Relaxed surfaces of SrCdSn (P63mc)

Miller indices refer to the conventional cell with roughly a = 4.9 Å, c = 8.1 Å. A slab's termination, or an adsorbate's site, needn't be the most stable one. Unless it was free, the lattice is the bulk crystal's, which may come from another functional.

A (0001) slab (4 Cd, 4 Sn and 4 Sr atoms), relaxed in r2SCAN+rVV10 with the first 4 atoms held:
12
Lattice="4.9507 0 0 -2.4753 4.2874 0 0 0 29.9432" pbc="T T F"
Sn 0 2.858 13.447
Cd 2.475 1.429 14.146
Sr 0 0 15.797
Sn 2.475 1.429 17.495
Sr 0 0 7.683
Sn 2.475 1.429 9.324
Cd 0 2.858 10.134
Sr 0 0 11.761
Cd 0 2.858 18.274
Sr 0 0 19.901
Sn 0 2.858 21.501
Cd 2.475 1.429 21.852

A (0001) slab (8 Cd, 8 Sn and 8 Sr atoms), relaxed in r2SCAN+rVV10 with the first 10 atoms held:
24
Lattice="4.9507 0 0 0 8.5748 0 0 0 31.5947" pbc="T T F"
Sn 0 2.858 13.447
Sn 2.475 7.146 13.447
Cd 2.475 1.429 14.146
Cd 0 5.717 14.146
Sr 0 0 15.797
Sr 2.475 4.287 15.797
Sn 2.475 1.429 17.495
Sn 0 5.717 17.495
Cd 0 2.858 18.194
Cd 2.475 7.146 18.194
Sr 0 8.443 7.663
Sn 2.475 1.409 9.187
Cd 0 2.893 9.501
Sn 0 5.72 9.452
Cd 2.475 7.126 9.939
Sr 2.475 4.199 11.531
Sr 0 0.069 11.651
Sr 2.475 4.269 19.839
Sr 0 0.046 19.924
Sn 2.475 7.136 21.589
Sn 0 2.935 21.938
Cd 2.475 1.38 22.064
Cd 0 5.879 22.168
Sr 2.475 4.399 23.822

A (10-12) slab (10 Cd, 10 Sn and 10 Sr atoms), relaxed in r2SCAN+rVV10 with the first 8 atoms held:
30
Lattice="4.9507 0 0 0 11.7939 0 0 0 28.6641" pbc="T T F"
Cd 2.475 11.063 12.133
Sn 2.475 8.505 13.587
Cd 0 3.088 14.096
Sr 2.475 5.261 14.315
Sr 0 11.158 14.315
Sn 2.475 1.569 14.568
Cd 0 7.946 15.077
Sn 0 5.388 16.531
Sr 0 5.616 7.854
Sn 2.475 3.295 8.019
Sr 2.475 11.621 8.385
Sn 2.475 7.93 8.471
Cd 0 9.302 8.609
Cd 0 2.387 9.167
Cd 2.475 5.613 10.321
Sn 0 11.584 10.646
Sr 2.475 2.394 11.397
Sr 0 8.044 11.482
Sn 0 4.648 11.572
Cd 2.475 0.031 17.164
Sr 0 2.208 17.207
Sr 2.475 8.105 17.169
Sn 0 10.325 17.655
Cd 2.475 4.886 18.096
Sn 2.475 2.229 19.493
Cd 0 8.092 19.603
Sr 2.475 10.519 20.328
Cd 0 0.946 20.424
Sr 0 4.671 20.428
Sn 2.475 6.943 20.445

A (10-13) slab (10 Cd, 10 Sn and 10 Sr atoms), relaxed in r2SCAN+rVV10 with the first 12 atoms held:
30
Lattice="4.9507 0 0 2.4753 15.1989 0 0 0 26.4402" pbc="T T F"
Sr 2.475 0.716 11.212
Cd 4.951 12.616 11.337
Cd 2.475 4.412 11.718
Sn 4.951 2.83 11.888
Sn 4.951 9.825 12.268
Sr 4.951 6.502 12.354
Sr 2.475 12.287 13.496
Cd 2.475 8.988 13.621
Cd 4.951 0.784 14.002
Sn 4.951 14.401 14.172
Sr 2.475 2.873 14.638
Sn 2.475 6.197 14.553
Sn 2.475 1.949 7.865
Sr 4.951 13.831 7.871
Sr 4.951 4.227 8.614
Cd 4.951 0.928 8.955
Cd 4.951 7.832 9.479
Sn 2.475 6.431 9.565
Sr 2.475 10.004 10.03
Sn 2.475 13.352 9.98
Sr 4.951 8.617 15.812
Cd 4.951 12.047 15.928
Cd 4.951 5.363 16.014
Sn 2.475 10.704 16.467
Sn 4.951 2.501 16.837
Sr 2.475 14.221 17.004
Cd 2.475 1.097 17.602
Cd 2.475 8.252 18.184
Sr 2.475 4.742 18.266
Sn 4.951 6.877 18.672

A (10-11) slab (8 Cd, 8 Sn and 8 Sr atoms), relaxed in r2SCAN+rVV10 with the first 10 atoms held:
24
Lattice="4.9507 0 0 2.4753 9.1624 0 0 0 30.4149" pbc="T T F"
Cd 2.475 8.657 11.979
Sn 4.951 7.37 12.915
Sr 2.475 5.201 13.384
Sn 4.951 2.454 13.547
Cd 2.475 2.404 15.137
Sr 2.475 8.779 15.278
Cd 4.951 6.65 15.768
Sn 2.475 5.364 16.704
Sr 4.951 3.194 17.173
Sn 2.475 0.448 17.336
Sr 4.951 3.37 7.904
Cd 2.475 1.347 8.317
Sn 4.951 0.192 9.126
Sr 4.951 7.159 9.505
Sn 2.475 4.58 9.682
Cd 4.951 4.4 11.33
Sr 2.475 1.643 11.518
Sr 4.95 6.737 18.912
Cd 4.95 0.223 18.954
Cd 2.477 4.568 19.68
Sn 4.953 3.394 20.664
Sr 2.476 1.043 21.195
Sn 2.471 7.499 21.227
Cd 4.943 6.043 21.964
